Relaxed structures from a DFT study of CHCC adsorbed on W(110)

They can include metastable forms and reference structures, such as a clean host or a free molecule. Learned potentials proposed many of the starting structures, and made any amorphous part.

A slab (C3HW64), relaxed in rev-vdW-DF2 with the first 32 atoms held:
68
Lattice="10.9878 0 0 -3.6626 10.3594 0 0 0 22.5" pbc="T T F"
W 0 0 6
W 2.747 0 6
W 5.494 0 6
W 8.241 0 6
W -0.916 2.59 6
W 1.831 2.59 6
W 4.578 2.59 6
W 7.325 2.59 6
W -1.831 5.18 6
W 0.916 5.18 6
W 3.663 5.18 6
W 6.41 5.18 6
W -2.747 7.769 6
W 0 7.769 6
W 2.747 7.769 6
W 5.494 7.769 6
W 0.916 1.295 8.243
W 3.663 1.295 8.243
W 6.41 1.295 8.243
W 9.156 1.295 8.243
W 0 3.885 8.243
W 2.747 3.885 8.243
W 5.494 3.885 8.243
W 8.241 3.885 8.243
W -0.916 6.475 8.243
W 1.831 6.475 8.243
W 4.578 6.475 8.243
W 7.325 6.475 8.243
W -1.831 9.064 8.243
W 0.916 9.064 8.243
W 3.663 9.064 8.243
W 6.41 9.064 8.243
W 5.505 0 10.495
W 8.237 -0.001 10.496
W -0.914 2.587 10.485
W 1.828 2.589 10.483
W 4.569 2.573 10.459
W 7.313 2.599 10.515
W -1.818 5.19 10.471
W 0.918 5.183 10.478
W 3.657 5.183 10.498
W 6.413 5.178 10.504
W -2.736 7.768 10.48
W 0.011 7.772 10.492
W 2.751 7.772 10.492
W 5.503 7.768 10.506
W -3.662 10.356 10.49
W -0.916 10.351 10.495
W 3.662 1.297 12.635
W 2.702 3.877 12.642
W -0.886 6.464 12.641
W -1.829 9.037 12.645
W 9.222 1.244 12.663
W 0.928 1.287 12.659
W 6.44 1.335 12.719
W 8.341 3.836 12.704
W -0.002 3.874 12.66
W 5.358 3.855 12.691
W 7.336 6.429 12.704
W 1.818 6.476 12.665
W 4.517 6.53 12.749
W 0.939 9.087 12.658
W 3.673 9.099 12.673
W 6.413 9.063 12.65
C 5.806 5.571 14.014
C 6.831 4.622 14.104
C 6.849 3.148 14.185
H 6.789 2.67 15.173

A slab (C3HW64), relaxed in rev-vdW-DF2 with the first 32 atoms held:
68
Lattice="10.9878 0 0 -3.6626 10.3594 0 0 0 22.5" pbc="T T F"
W 0 0 6
W 2.747 0 6
W 5.494 0 6
W 8.241 0 6
W -0.916 2.59 6
W 1.831 2.59 6
W 4.578 2.59 6
W 7.325 2.59 6
W -1.831 5.18 6
W 0.916 5.18 6
W 3.663 5.18 6
W 6.41 5.18 6
W -2.747 7.769 6
W 0 7.769 6
W 2.747 7.769 6
W 5.494 7.769 6
W 0.916 1.295 8.243
W 3.663 1.295 8.243
W 6.41 1.295 8.243
W 9.156 1.295 8.243
W 0 3.885 8.243
W 2.747 3.885 8.243
W 5.494 3.885 8.243
W 8.241 3.885 8.243
W -0.916 6.475 8.243
W 1.831 6.475 8.243
W 4.578 6.475 8.243
W 7.325 6.475 8.243
W -1.831 9.064 8.243
W 0.916 9.064 8.243
W 3.663 9.064 8.243
W 6.41 9.064 8.243
W 2.74 0 10.492
W 5.491 0.002 10.487
W 8.242 0.005 10.496
W 1.822 2.591 10.508
W 4.573 2.589 10.482
W 7.32 2.592 10.481
W 10.07 2.574 10.488
W -1.831 5.179 10.489
W 0.922 5.184 10.495
W 3.658 5.195 10.49
W 6.409 5.179 10.484
W -2.741 7.766 10.489
W 0.011 7.768 10.499
W 2.753 7.793 10.466
W 5.498 7.766 10.496
W -3.657 10.346 10.483
W 9.124 1.289 12.642
W 4.586 6.474 12.642
W 3.656 9.048 12.645
W 6.417 9.077 12.647
W 3.679 1.271 12.662
W 6.404 1.295 12.655
W 2.812 3.843 12.672
W -0.099 3.901 12.686
W 5.49 3.879 12.651
W 8.216 3.882 12.658
W -0.967 6.504 12.67
W 1.821 6.464 12.73
W 7.333 6.475 12.661
W -1.828 9.076 12.664
W 0.911 9.053 12.661
W 0.944 1.283 12.767
C 1.432 4.976 14.086
C 1.289 3.665 14.389
C 0.5 2.512 14.475
H -0.18 2.37 15.326
